Relaxed point defects in Ba2Nb5O9 (P4/mmm)

Each is one defect in a periodic cell, named by the atoms that it adds and removes. Nearby atoms may have rearranged, and its site needn't be the most stable one. Unless it was free, the lattice is the bulk crystal's, which may come from another functional.

One interstitial O atom (Ba10Nb25O46), relaxed in r2SCAN with the lattice free:
81
Lattice="8.3671 -4.2003 0 4.1838 8.4011 0 0 0 12.2823" pbc="T T T"
O 8.251 -2.193 0.007
Nb 6.328 -2.009 0.007
O 1.949 -0.108 0.007
O 6.41 -0.101 0.007
O 10.248 -0.02 0.007
O 4.171 1.118 0.007
O 8.452 2.112 0.007
Nb 10.373 2.14 0.007
Nb 2.452 2.223 0.007
Nb 5.886 2.246 0.007
O 4.161 3.314 0.007
O 10.446 4.125 0.007
O 6.44 4.18 0.007
O 4.199 6.262 0.007
O 8.329 6.316 0.007
Nb 6.244 6.374 0.007
O 2.158 2.094 1.925
O 6.179 2.084 1.923
Ba 8.364 -4.154 2.046
O 6.231 -2.145 1.98
Ba 8.36 0.027 2.043
O 10.467 2.1 1.985
Ba 8.327 4.21 2.042
O 6.264 6.283 1.99
Ba 4.172 -0.098 2.2
Ba 4.165 4.367 2.259
O 8.357 -2.089 4.025
O 2.077 0.012 4.038
O 6.266 -0.001 4.035
O 10.432 0.018 4.04
O 4.168 2.112 4.043
O 8.344 2.111 4.025
O 6.264 4.208 4.042
O 10.442 4.21 4.037
Nb 2.08 2.112 4.147
Nb 6.256 2.099 4.146
O 8.355 6.279 4.051
O 4.166 6.361 4.056
Nb 6.268 -2.111 4.156
Nb 10.43 2.128 4.159
Nb 6.265 6.312 4.171
O 8.353 -4.183 6.148
Nb 4.172 -2.09 6.148
Nb 8.362 -2.089 6.148
Nb 2.077 0.024 6.148
O 4.17 0.01 6.148
Nb 6.262 0.017 6.148
O 8.351 0.012 6.148
Nb 10.439 0.012 6.148
Nb 4.168 2.112 6.148
Nb 8.338 2.113 6.148
O 4.165 4.215 6.148
Nb 6.259 4.208 6.148
O 8.35 4.208 6.148
Nb 10.443 4.217 6.148
Nb 4.165 6.317 6.148
Nb 6.268 -2.111 8.14
Nb 2.08 2.112 8.149
Nb 6.256 2.099 8.149
Nb 10.43 2.128 8.136
Nb 6.265 6.312 8.125
O 8.355 6.279 8.245
O 4.166 6.361 8.24
O 8.357 -2.089 8.271
O 2.077 0.012 8.257
O 6.266 -0.001 8.26
O 10.432 0.018 8.256
O 4.168 2.112 8.253
O 8.344 2.111 8.27
O 6.264 4.208 8.254
O 10.442 4.21 8.258
Ba 4.165 4.367 10.037
Ba 4.172 -0.098 10.095
Ba 8.364 -4.154 10.25
O 6.231 -2.145 10.316
Ba 8.36 0.027 10.253
O 10.467 2.1 10.311
Ba 8.327 4.21 10.253
O 6.264 6.283 10.306
O 2.158 2.094 10.37
O 6.179 2.084 10.372
